Relaxed structures: P63/m Ti3Se4(10-10) on P63/mmc Ru(10-11)

3 cells of Ti3Se4(10-10) on 8 of Ru(10-11), with [1-210] along [10-1-2]; the film is strained by +0.9% and −1.3% in the plane and +0.2% along its normal. The learned potential PET-MAD placed the film on the substrate, for up to three pairs of terminations. DFT then relaxed up to 6 Å on each side of the interface, with the rest of the substrate held and the rest of the film rigid, and the same atoms of each slab alone.

The interface (96 Ru, 48 Se and 36 Ti atoms), relaxed in r2SCAN+rVV10:
180
Lattice="0 9.7305 0 -10.7966 0 0 0 0 40.96" pbc="T T F"
Ru -8.099 4.692 6.776
Ru -5.4 4.692 6.776
Ru -2.7 4.692 6.776
Ru -0.001 4.692 6.776
Ru -9.448 9.557 6.776
Ru -6.749 9.557 6.776
Ru -4.05 9.557 6.776
Ru -1.351 9.557 6.776
Ru -9.447 2.472 7.061
Ru -6.748 2.472 7.061
Ru -4.049 2.472 7.061
Ru -1.35 2.472 7.061
Ru -8.098 7.337 7.061
Ru -5.398 7.337 7.061
Ru -2.699 7.337 7.061
Ru 0 7.337 7.061
Ru -8.1 0.918 8.732
Ru -5.4 0.918 8.732
Ru -2.701 0.918 8.732
Ru -0.002 0.918 8.732
Ru -9.449 5.783 8.732
Ru -6.75 5.783 8.732
Ru -4.051 5.783 8.732
Ru -1.352 5.783 8.732
Ru -8.098 3.544 9.037
Ru -5.399 3.544 9.037
Ru -2.7 3.544 9.037
Ru 0 3.544 9.037
Ru -9.447 8.409 9.037
Ru -6.748 8.409 9.037
Ru -4.049 8.409 9.037
Ru -1.35 8.409 9.037
Ru -9.448 2.057 10.786
Ru -6.749 2.057 10.786
Ru -4.049 2.057 10.786
Ru -1.35 2.057 10.786
Ru -8.098 6.922 10.786
Ru -5.399 6.922 10.786
Ru -2.7 6.922 10.786
Ru -0.001 6.922 10.786
Ru -9.448 4.677 11.123
Ru -6.748 4.677 11.123
Ru -4.049 4.677 11.123
Ru -1.35 4.677 11.123
Ru -8.098 9.542 11.123
Ru -5.399 9.542 11.123
Ru -2.7 9.542 11.123
Ru 0 9.542 11.123
Ru -8.098 3.19 12.797
Ru -5.393 3.192 12.817
Ru -2.7 3.194 12.843
Ru -0.007 3.192 12.817
Ru -9.456 8.048 12.813
Ru -6.74 8.048 12.813
Ru -4.044 8.044 12.821
Ru -1.356 8.044 12.821
Ru -9.454 0.944 13.137
Ru -6.742 0.944 13.137
Ru -4.043 0.944 13.165
Ru -1.356 0.944 13.165
Ru -8.098 5.803 13.156
Ru -5.387 5.812 13.161
Ru -2.7 5.812 13.18
Ru -0.013 5.812 13.161
Ru -10.793 9.169 14.85
Ru -8.098 9.153 14.794
Ru -5.403 9.169 14.85
Ru -4.043 4.346 14.927
Ru -1.356 4.346 14.927
Ru -9.456 4.369 14.873
Ru -6.74 4.369 14.873
Ru -2.7 9.175 14.879
Ru -8.098 2.115 15.156
Ru -5.394 2.12 15.214
Ru -0.005 2.12 15.214
Ru -9.457 6.945 15.23
Ru -6.739 6.945 15.23
Ru -2.7 2.118 15.281
Ru -4.051 6.932 15.264
Ru -1.348 6.932 15.264
Ru -9.438 0.541 16.786
Ru -6.758 0.541 16.786
Ru -4.072 0.535 16.88
Ru -1.327 0.535 16.88
Ru -10.767 5.444 16.933
Ru -5.429 5.444 16.934
Ru -2.7 5.428 16.941
Ru -8.098 5.495 16.862
Ru -8.098 8.092 17.146
Ru -9.393 3.192 17.156
Ru -6.803 3.192 17.156
Ru -10.784 8.083 17.167
Ru -5.412 8.084 17.167
Ru -2.7 8.084 17.178
Ru -4.092 3.127 17.318
Ru -1.307 3.127 17.318
Ti -2.699 1.435 18.803
Ti -10.175 1.499 18.804
Ti -6.019 1.499 18.804
Se -2.699 4.233 19.194
Se -9.984 4.266 19.316
Se -6.21 4.266 19.316
Se -8.097 0.743 20.179
Se -4.417 0.462 20.373
Se -0.98 0.462 20.372
Ti -8.096 3.232 20.704
Ti -4.383 3.061 20.759
Ti -1.014 3.061 20.759
Se -8.097 5.332 22.331
Se -4.486 5.298 22.328
Se -0.911 5.298 22.328
Se -9.906 2.418 22.548
Se -6.287 2.418 22.548
Se -2.698 2.385 22.623
Ti -8.097 0.569 22.842
Se -9.879 8.481 22.8
Se -6.315 8.481 22.8
Se -2.698 8.464 22.834
Ti -4.501 0.535 22.896
Ti -0.896 0.535 22.896
Ti -9.904 6.118 23.952
Ti -6.289 6.118 23.952
Ti -2.698 6.107 23.958
Ti -8.097 3.483 24.108
Ti -4.504 3.487 24.136
Ti -0.892 3.487 24.136
Se -8.097 1.136 25.332
Se -4.498 1.136 25.332
Se -0.899 1.136 25.332
Ti -9.896 9.074 25.283
Ti -6.297 9.074 25.283
Ti -2.698 9.074 25.283
Se -8.097 7.225 25.5
Se -4.498 7.225 25.5
Se -0.899 7.225 25.5
Se -9.896 4.293 25.754
Se -6.297 4.293 25.754
Se -2.698 4.293 25.754
Ti -9.896 6.48 27.223
Ti -6.297 6.48 27.223
Ti -2.698 6.48 27.223
Se -9.896 8.941 27.925
Se -6.297 8.941 27.925
Se -2.698 8.941 27.925
Se -8.097 5.528 28.757
Se -4.498 5.528 28.757
Se -0.899 5.528 28.757
Ti -8.097 7.989 29.459
Ti -4.498 7.989 29.459
Ti -0.899 7.989 29.459
Se -8.099 0.406 31.023
Se -4.5 0.406 31.023
Se -0.901 0.406 31.023
Se -9.899 3.465 31.131
Se -6.3 3.465 31.131
Se -2.701 3.465 31.131
Se -9.898 7.168 31.159
Se -6.299 7.168 31.159
Se -2.7 7.168 31.159
Ti -8.097 5.291 31.334
Ti -4.498 5.291 31.334
Ti -0.899 5.291 31.334
Ti -9.897 1.258 32.641
Ti -6.298 1.258 32.641
Ti -2.7 1.258 32.641
Ti -8.098 8.221 32.714
Ti -4.5 8.221 32.714
Ti -0.901 8.221 32.714
Ti -9.898 4.069 33.506
Ti -6.299 4.069 33.506
Ti -2.7 4.069 33.506
Se -8.098 5.844 33.86
Se -4.5 5.844 33.86
Se -0.901 5.844 33.86
Se -8.098 2.363 34.233
Se -4.499 2.363 34.233
Se -0.9 2.363 34.233
Se -9.896 9.052 34.268
Se -6.297 9.052 34.268
Se -2.698 9.052 34.268

The strained slab of P63/m Ti3Se4(10-10) alone (48 Se and 36 Ti atoms), relaxed in r2SCAN+rVV10:
84
Lattice="0 9.7305 0 -10.7966 0 0 0 0 28.8" pbc="T T F"
Ti -6.02 1.862 6.72
Ti -2.973 1.862 6.719
Ti -9.895 1.788 6.88
Se -9.895 4.159 7.028
Se -6.328 4.192 7.056
Se -2.665 4.192 7.056
Se -7.967 0.624 7.864
Se -1.027 0.624 7.864
Se -4.497 0.516 8.076
Ti -8.112 3.138 8.642
Ti -4.496 3.083 8.603
Ti -0.881 3.138 8.642
Se -8.114 5.309 10.132
Se -4.497 5.304 10.149
Se -0.879 5.309 10.132
Se -9.895 2.374 10.386
Se -6.299 2.375 10.385
Se -2.694 2.375 10.385
Ti -8.086 0.526 10.617
Ti -0.907 0.526 10.617
Se -9.895 8.473 10.563
Se -6.308 8.451 10.585
Se -2.686 8.451 10.585
Ti -4.497 0.5 10.653
Ti -6.307 6.103 11.739
Ti -2.686 6.103 11.739
Ti -9.895 6.113 11.75
Ti -8.091 3.478 11.928
Ti -4.497 3.462 11.924
Ti -0.903 3.477 11.928
Se -8.095 1.126 13.109
Se -4.496 1.126 13.109
Se -0.898 1.126 13.109
Ti -9.895 9.064 13.06
Ti -6.296 9.064 13.06
Ti -2.697 9.064 13.06
Se -8.096 7.214 13.276
Se -4.497 7.214 13.276
Se -0.898 7.214 13.276
Se -9.895 4.283 13.531
Se -6.296 4.283 13.531
Se -2.697 4.283 13.531
Ti -9.895 6.469 14.999
Ti -6.296 6.469 14.999
Ti -2.697 6.469 14.999
Se -9.895 8.931 15.702
Se -6.296 8.931 15.702
Se -2.697 8.931 15.702
Se -8.096 5.517 16.533
Se -4.497 5.517 16.533
Se -0.898 5.517 16.533
Ti -8.096 7.979 17.236
Ti -4.497 7.979 17.236
Ti -0.898 7.979 17.236
Se -8.098 0.395 18.8
Se -4.499 0.395 18.8
Se -0.9 0.395 18.8
Se -9.897 3.454 18.907
Se -6.298 3.454 18.907
Se -2.7 3.454 18.907
Se -9.897 7.158 18.936
Se -6.298 7.158 18.936
Se -2.699 7.158 18.936
Ti -8.096 5.281 19.111
Ti -4.497 5.281 19.111
Ti -0.898 5.281 19.111
Ti -9.896 1.247 20.417
Ti -6.297 1.247 20.417
Ti -2.699 1.247 20.417
Ti -8.097 8.21 20.491
Ti -4.498 8.21 20.491
Ti -0.899 8.21 20.491
Ti -9.897 4.058 21.283
Ti -6.298 4.058 21.283
Ti -2.699 4.058 21.283
Se -8.097 5.833 21.637
Se -4.498 5.833 21.637
Se -0.899 5.833 21.637
Se -8.097 2.353 22.01
Se -4.498 2.353 22.01
Se -0.899 2.353 22.01
Se -9.895 9.042 22.044
Se -6.296 9.042 22.044
Se -2.697 9.042 22.044

The interface (96 Ru, 48 Se and 36 Ti atoms), relaxed in r2SCAN+rVV10:
180
Lattice="0 9.7305 0 -10.7966 0 0 0 0 40.96" pbc="T T F"
Ru -8.099 4.692 6.752
Ru -5.4 4.692 6.752
Ru -2.7 4.692 6.752
Ru -0.001 4.692 6.752
Ru -9.448 9.557 6.752
Ru -6.749 9.557 6.752
Ru -4.05 9.557 6.752
Ru -1.351 9.557 6.752
Ru -9.447 2.472 7.036
Ru -6.748 2.472 7.036
Ru -4.049 2.472 7.036
Ru -1.35 2.472 7.036
Ru -8.098 7.337 7.036
Ru -5.398 7.337 7.036
Ru -2.699 7.337 7.036
Ru 0 7.337 7.036
Ru -8.1 0.918 8.708
Ru -5.4 0.918 8.708
Ru -2.701 0.918 8.708
Ru -0.002 0.918 8.708
Ru -9.449 5.783 8.708
Ru -6.75 5.783 8.708
Ru -4.051 5.783 8.708
Ru -1.352 5.783 8.708
Ru -8.098 3.544 9.012
Ru -5.399 3.544 9.012
Ru -2.7 3.544 9.012
Ru 0 3.544 9.012
Ru -9.447 8.409 9.012
Ru -6.748 8.409 9.012
Ru -4.049 8.409 9.012
Ru -1.35 8.409 9.012
Ru -9.448 2.057 10.761
Ru -6.749 2.057 10.761
Ru -4.049 2.057 10.761
Ru -1.35 2.057 10.761
Ru -8.098 6.922 10.761
Ru -5.399 6.922 10.761
Ru -2.7 6.922 10.761
Ru -0.001 6.922 10.761
Ru -9.448 4.677 11.098
Ru -6.748 4.677 11.098
Ru -4.049 4.677 11.098
Ru -1.35 4.677 11.098
Ru -8.098 9.542 11.098
Ru -5.399 9.542 11.098
Ru -2.7 9.542 11.098
Ru 0 9.542 11.098
Ru -8.1 3.191 12.793
Ru -5.399 3.18 12.79
Ru -2.698 3.191 12.793
Ru -0.001 3.187 12.79
Ru -9.451 8.048 12.798
Ru -1.347 8.049 12.798
Ru -6.754 8.059 12.794
Ru -4.043 8.059 12.793
Ru -9.449 0.945 13.138
Ru -6.748 0.948 13.125
Ru -4.05 0.948 13.126
Ru -1.349 0.946 13.138
Ru -8.103 5.812 13.127
Ru -5.399 5.811 13.122
Ru -2.694 5.812 13.127
Ru -0.001 5.818 13.138
Ru -6.744 4.38 14.843
Ru -4.054 4.381 14.843
Ru -5.399 9.181 14.793
Ru -9.461 4.327 14.87
Ru -1.337 4.327 14.87
Ru -8.094 9.204 14.851
Ru -2.704 9.204 14.851
Ru -0.001 9.209 14.873
Ru -8.092 2.092 15.222
Ru -5.399 2.101 15.209
Ru -2.705 2.092 15.223
Ru 0 2.078 15.224
Ru -9.448 6.976 15.217
Ru -6.745 6.966 15.194
Ru -4.053 6.966 15.194
Ru -1.35 6.976 15.217
Ru -6.754 0.581 16.849
Ru -4.043 0.581 16.849
Ru -8.088 5.4 16.814
Ru -2.71 5.4 16.814
Ru -0.001 5.386 16.832
Ru -9.443 0.56 16.878
Ru -1.355 0.56 16.878
Ru -5.399 5.444 16.873
Ru -5.399 8.1 17.097
Ru -9.423 3.147 17.233
Ru -1.375 3.147 17.233
Ru -6.716 3.168 17.195
Ru -4.082 3.168 17.195
Ru -8.078 8.04 17.2
Ru -2.72 8.04 17.199
Ru -0.001 8.008 17.194
Se -7.276 6.336 19.003
Se -3.522 6.336 19.002
Se -0.001 6.316 19.138
Se -5.399 9.589 19.104
Ti -7.402 1.605 19.187
Ti -3.396 1.605 19.187
Ti -0.001 1.624 19.218
Se -9.058 9.371 19.161
Se -1.74 9.371 19.161
Se -5.399 3.375 19.408
Se -9.074 3.478 19.607
Se -1.724 3.479 19.607
Ti -5.399 5.735 20.593
Ti -7.243 8.305 20.684
Ti -3.556 8.305 20.684
Ti -0.001 8.297 20.735
Ti -9.005 5.741 20.799
Ti -1.794 5.741 20.799
Se -7.197 0.976 21.801
Se -3.601 0.976 21.801
Se -0.001 0.972 21.827
Ti -5.399 2.745 21.945
Ti -8.999 2.722 21.999
Ti -1.799 2.722 21.999
Se -7.175 4.611 22.186
Se -3.623 4.611 22.186
Se -0.001 4.608 22.248
Se -5.399 7.594 22.313
Se -8.979 7.635 22.444
Se -1.819 7.635 22.444
Ti -8.998 5.356 23.897
Ti -5.399 5.356 23.897
Ti -1.8 5.356 23.897
Se -8.998 2.894 24.599
Se -5.399 2.894 24.599
Se -1.8 2.894 24.599
Se -7.198 6.308 25.431
Se -3.6 6.308 25.431
Se -0.001 6.308 25.431
Ti -7.198 3.846 26.133
Ti -3.6 3.846 26.133
Ti -0.001 3.846 26.133
Se -7.198 1.659 27.602
Se -3.6 1.659 27.602
Se -0.001 1.659 27.602
Se -8.998 4.59 27.856
Se -5.399 4.59 27.856
Se -1.8 4.59 27.856
Se -8.998 8.233 28.024
Se -5.399 8.233 28.024
Se -1.8 8.233 28.024
Ti -7.198 6.441 28.073
Ti -3.599 6.441 28.073
Ti -0.001 6.441 28.073
Ti -8.998 0.838 29.206
Ti -5.399 0.838 29.206
Ti -1.8 0.838 29.206
Ti -7.199 3.465 29.394
Ti -3.6 3.465 29.394
Ti -0.001 3.465 29.394
Ti -8.996 7.584 30.481
Ti -5.398 7.584 30.481
Ti -1.799 7.584 30.481
Se -7.198 5.801 30.554
Se -3.599 5.801 30.554
Se 0 5.801 30.554
Se -7.199 9.445 30.716
Se -3.6 9.445 30.716
Se -0.002 9.445 30.716
Se -9 2.658 30.988
Se -5.401 2.658 30.988
Se -1.802 2.658 30.988
Ti -8.996 0.482 32.478
Ti -5.397 0.482 32.478
Ti -1.798 0.482 32.478
Se -8.994 7.663 33.181
Se -5.395 7.663 33.181
Se -1.796 7.663 33.181
Se -7.2 1.552 34.023
Se -3.601 1.552 34.023
Se -0.002 1.552 34.023
Ti -10.791 8.932 34.278
Ti -7.192 8.932 34.278
Ti -3.593 8.932 34.278

The strained slab of P63/m Ti3Se4(10-10) alone (48 Se and 36 Ti atoms), relaxed in r2SCAN+rVV10:
84
Lattice="0 9.7305 0 -10.7966 0 0 0 0 28.8" pbc="T T F"
Se -7.197 6.428 6.797
Se -3.599 6.428 6.797
Se 0 6.428 6.797
Se -8.997 9.434 6.782
Se -5.398 9.434 6.782
Se -1.799 9.434 6.782
Se -8.997 3.212 7.186
Se -5.398 3.212 7.186
Se -1.799 3.212 7.186
Ti -7.197 1.406 7.442
Ti -3.599 1.406 7.442
Ti 0 1.406 7.442
Ti -8.997 5.568 8.335
Ti -5.398 5.568 8.335
Ti -1.799 5.568 8.335
Ti -7.197 8.382 8.419
Ti -3.598 8.382 8.419
Ti 0.001 8.382 8.419
Ti -8.997 2.695 9.709
Ti -5.398 2.695 9.709
Ti -1.799 2.695 9.709
Se -7.197 0.86 9.846
Se -3.599 0.86 9.846
Se 0 0.86 9.846
Se -7.197 4.548 9.908
Se -3.599 4.548 9.908
Se 0 4.548 9.908
Se -8.997 7.503 10.019
Se -5.398 7.503 10.019
Se -1.799 7.503 10.019
Ti -8.997 5.362 11.612
Ti -5.398 5.362 11.612
Ti -1.799 5.362 11.612
Se -8.997 2.9 12.315
Se -5.398 2.9 12.315
Se -1.799 2.9 12.315
Se -7.197 6.314 13.146
Se -3.598 6.314 13.146
Se 0.001 6.314 13.146
Ti -7.197 3.852 13.849
Ti -3.598 3.852 13.849
Ti 0 3.852 13.849
Se -7.197 1.665 15.317
Se -3.598 1.665 15.317
Se 0 1.665 15.317
Se -8.997 4.596 15.572
Se -5.398 4.596 15.572
Se -1.799 4.596 15.572
Se -8.997 8.239 15.739
Se -5.398 8.239 15.739
Se -1.799 8.239 15.739
Ti -7.197 6.446 15.789
Ti -3.598 6.446 15.789
Ti 0.001 6.446 15.789
Ti -8.997 0.844 16.922
Ti -5.398 0.844 16.922
Ti -1.799 0.844 16.922
Ti -7.197 3.471 17.109
Ti -3.599 3.471 17.109
Ti 0 3.471 17.109
Ti -8.995 7.59 18.197
Ti -5.396 7.59 18.197
Ti -1.797 7.59 18.197
Se -7.197 5.807 18.27
Se -3.598 5.807 18.27
Se 0.001 5.807 18.27
Se -7.198 9.451 18.432
Se -3.599 9.451 18.432
Se 0 9.451 18.432
Se -8.998 2.664 18.703
Se -5.4 2.664 18.703
Se -1.801 2.664 18.703
Ti -8.995 0.487 20.194
Ti -5.396 0.487 20.194
Ti -1.797 0.487 20.194
Se -8.993 7.669 20.896
Se -5.394 7.669 20.896
Se -1.795 7.669 20.896
Se -7.199 1.557 21.738
Se -3.6 1.557 21.738
Se -0.001 1.557 21.738
Ti -10.79 8.938 21.994
Ti -7.191 8.938 21.994
Ti -3.592 8.938 21.994

The interface (96 Ru, 48 Se and 36 Ti atoms), relaxed in r2SCAN+rVV10:
180
Lattice="0 9.7305 0 -10.7966 0 0 0 0 43.2" pbc="T T F"
Ru -8.099 4.692 7.064
Ru -5.4 4.692 7.064
Ru -2.7 4.692 7.064
Ru -0.001 4.692 7.064
Ru -9.448 9.557 7.064
Ru -6.749 9.557 7.064
Ru -4.05 9.557 7.064
Ru -1.351 9.557 7.064
Ru -9.447 2.472 7.348
Ru -6.748 2.472 7.348
Ru -4.049 2.472 7.348
Ru -1.35 2.472 7.348
Ru -8.098 7.337 7.348
Ru -5.398 7.337 7.348
Ru -2.699 7.337 7.348
Ru 0 7.337 7.348
Ru -8.1 0.918 9.02
Ru -5.4 0.918 9.02
Ru -2.701 0.918 9.02
Ru -0.002 0.918 9.02
Ru -9.449 5.783 9.02
Ru -6.75 5.783 9.02
Ru -4.051 5.783 9.02
Ru -1.352 5.783 9.02
Ru -8.098 3.544 9.324
Ru -5.399 3.544 9.324
Ru -2.7 3.544 9.324
Ru 0 3.544 9.324
Ru -9.447 8.409 9.324
Ru -6.748 8.409 9.324
Ru -4.049 8.409 9.324
Ru -1.35 8.409 9.324
Ru -9.448 2.057 11.074
Ru -6.749 2.057 11.074
Ru -4.049 2.057 11.074
Ru -1.35 2.057 11.074
Ru -8.098 6.922 11.074
Ru -5.399 6.922 11.074
Ru -2.7 6.922 11.074
Ru -0.001 6.922 11.074
Ru -9.448 4.677 11.41
Ru -6.748 4.677 11.41
Ru -4.049 4.677 11.41
Ru -1.35 4.677 11.41
Ru -8.098 9.542 11.41
Ru -5.399 9.542 11.41
Ru -2.7 9.542 11.41
Ru 0 9.542 11.41
Ru -10.79 3.186 13.107
Ru -8.098 3.179 13.118
Ru -5.407 3.186 13.107
Ru -2.7 3.173 13.093
Ru -9.442 8.051 13.113
Ru -6.754 8.051 13.113
Ru -4.056 8.062 13.11
Ru -1.343 8.062 13.11
Ru -6.75 0.94 13.45
Ru -4.058 0.946 13.437
Ru -1.342 0.946 13.437
Ru -10.787 5.814 13.446
Ru -5.41 5.814 13.446
Ru -2.7 5.815 13.431
Ru -9.446 0.94 13.45
Ru -8.098 5.807 13.451
Ru -4.053 4.358 15.131
Ru -1.347 4.358 15.13
Ru -2.7 9.194 15.105
Ru -9.435 4.338 15.17
Ru -6.762 4.338 15.171
Ru -8.098 9.191 15.173
Ru -5.401 9.188 15.16
Ru 0.001 9.188 15.16
Ru -10.777 2.072 15.527
Ru -5.42 2.072 15.527
Ru -2.7 2.091 15.513
Ru -9.431 6.971 15.519
Ru -6.766 6.971 15.519
Ru -4.05 6.981 15.492
Ru -1.351 6.981 15.492
Ru -8.098 2.096 15.562
Ru -5.387 5.458 17.079
Ru -2.7 5.474 17.077
Ru -0.013 5.458 17.078
Ru -4.051 0.557 17.2
Ru -1.349 0.556 17.2
Ru -9.46 0.551 17.273
Ru -6.736 0.551 17.273
Ru -8.098 5.434 17.304
Ru -2.7 8.099 17.438
Ru -4.015 3.174 17.476
Ru -1.387 3.175 17.475
Ru -8.098 8.105 17.491
Ru -5.384 8.079 17.467
Ru -0.016 8.079 17.467
Ru -9.476 3.102 17.593
Ru -6.722 3.101 17.593
Ti -0.393 1.483 19.146
Se -2.702 4.334 19.137
Se -9.724 4.977 19.09
Se -6.474 4.975 19.09
Ti -8.098 1.338 19.231
Ti -5.003 1.473 19.151
Se -9.884 0.32 21.231
Se -6.331 0.32 21.231
Se -2.712 0.352 21.151
Se -8.107 3.234 21.327
Se -4.582 3.24 21.334
Se -0.835 3.24 21.334
Se -9.922 6.511 21.74
Se -6.295 6.51 21.741
Se -2.71 6.473 21.669
Ti -4.462 8.291 21.835
Ti -0.959 8.292 21.834
Ti -8.108 8.27 21.863
Ti -9.873 4.109 22.917
Ti -6.342 4.109 22.917
Ti -2.71 4.081 22.861
Ti -4.496 1.347 22.965
Ti -0.923 1.346 22.964
Ti -8.108 1.352 22.992
Ti -2.71 7.04 24.16
Ti -9.915 7.063 24.209
Ti -6.301 7.063 24.209
Se -8.108 8.86 24.296
Se -4.499 8.854 24.272
Se -0.921 8.854 24.272
Se -8.108 5.203 24.407
Se -4.503 5.176 24.381
Se -0.916 5.176 24.381
Se -9.907 2.189 24.609
Se -6.308 2.189 24.609
Se -2.71 2.189 24.609
Ti -9.907 4.375 26.077
Ti -6.308 4.375 26.077
Ti -2.71 4.375 26.077
Se -9.907 6.837 26.78
Se -6.308 6.837 26.78
Se -2.71 6.837 26.78
Se -8.108 3.423 27.611
Se -4.509 3.423 27.611
Se -0.91 3.423 27.611
Ti -8.108 5.885 28.313
Ti -4.509 5.885 28.313
Ti -0.91 5.885 28.313
Se -8.108 8.071 29.782
Se -4.509 8.071 29.782
Se -0.91 8.071 29.782
Se -9.907 5.14 30.037
Se -6.308 5.14 30.037
Se -2.709 5.14 30.037
Se -9.907 1.498 30.204
Se -6.308 1.498 30.204
Se -2.709 1.498 30.204
Ti -8.106 3.296 30.28
Ti -4.507 3.296 30.28
Ti -0.908 3.296 30.28
Ti -9.907 8.874 31.414
Ti -6.308 8.874 31.414
Ti -2.709 8.874 31.414
Ti -8.108 6.252 31.555
Ti -4.509 6.252 31.555
Ti -0.91 6.252 31.555
Ti -9.906 2.171 32.536
Ti -6.307 2.171 32.536
Ti -2.708 2.171 32.536
Se -8.107 3.918 32.807
Se -4.508 3.918 32.807
Se -0.909 3.918 32.807
Se -8.108 0.367 33.031
Se -4.509 0.367 33.031
Se -0.91 0.367 33.031
Se -9.907 7 33.183
Se -6.308 7 33.183
Se -2.71 7 33.183
Ti -9.904 9.002 34.63
Ti -6.305 9.002 34.63
Ti -2.706 9.002 34.63
Se -8.103 8.764 36.243
Se -4.505 8.764 36.243
Se -0.906 8.764 36.243

The strained slab of P63/m Ti3Se4(10-10) alone (48 Se and 36 Ti atoms), relaxed in r2SCAN+rVV10:
84
Lattice="0 9.7305 0 -10.7966 0 0 0 0 32" pbc="T T F"
Se -6.312 1.446 7.002
Se -9.911 1.471 7.005
Se -2.713 1.478 7.006
Ti -8.112 1.212 8.604
Ti -4.511 1.212 8.604
Ti -0.913 1.215 8.603
Se -8.111 3.256 10.001
Se -4.514 3.257 10.002
Se -0.913 3.258 10.002
Se -9.911 0.188 10.239
Se -6.312 0.189 10.241
Se -2.713 0.188 10.239
Se -9.91 6.37 10.405
Se -6.312 6.369 10.406
Se -2.713 6.37 10.405
Ti -8.111 8.124 10.669
Ti -4.513 8.124 10.669
Ti -0.913 8.123 10.669
Ti -9.91 4.046 11.624
Ti -6.312 4.046 11.625
Ti -2.714 4.046 11.624
Ti -8.112 1.393 11.772
Ti -4.512 1.393 11.772
Ti -0.914 1.393 11.771
Ti -9.911 7.007 12.911
Ti -6.312 7.007 12.911
Ti -2.713 7.007 12.911
Se -8.112 5.14 13.134
Se -4.513 5.139 13.134
Se -0.914 5.139 13.133
Se -8.112 8.816 13.073
Se -4.512 8.816 13.073
Se -0.914 8.816 13.072
Se -9.911 2.183 13.383
Se -6.312 2.183 13.383
Se -2.713 2.183 13.383
Ti -9.911 4.369 14.851
Ti -6.312 4.369 14.851
Ti -2.713 4.369 14.851
Se -9.911 6.831 15.554
Se -6.312 6.831 15.554
Se -2.713 6.831 15.554
Se -8.112 3.417 16.385
Se -4.513 3.417 16.385
Se -0.914 3.417 16.385
Ti -8.112 5.879 17.088
Ti -4.513 5.879 17.088
Ti -0.914 5.879 17.088
Se -8.112 8.066 18.556
Se -4.513 8.066 18.556
Se -0.914 8.066 18.556
Se -9.911 5.135 18.811
Se -6.312 5.135 18.811
Se -2.713 5.135 18.811
Se -9.911 1.492 18.978
Se -6.312 1.492 18.978
Se -2.713 1.492 18.978
Ti -8.11 3.29 19.055
Ti -4.511 3.29 19.055
Ti -0.912 3.29 19.055
Ti -9.91 8.868 20.188
Ti -6.311 8.868 20.188
Ti -2.713 8.868 20.188
Ti -8.112 6.246 20.329
Ti -4.513 6.246 20.329
Ti -0.914 6.246 20.329
Ti -9.909 2.166 21.311
Ti -6.311 2.166 21.311
Ti -2.712 2.166 21.311
Se -8.11 3.912 21.581
Se -4.512 3.912 21.581
Se -0.913 3.912 21.581
Se -8.111 0.361 21.806
Se -4.513 0.361 21.806
Se -0.914 0.361 21.806
Se -9.911 6.994 21.957
Se -6.312 6.994 21.957
Se -2.713 6.994 21.957
Ti -9.907 8.997 23.405
Ti -6.308 8.997 23.405
Ti -2.71 8.997 23.405
Se -8.107 8.758 25.017
Se -4.508 8.758 25.017
Se -0.909 8.758 25.017
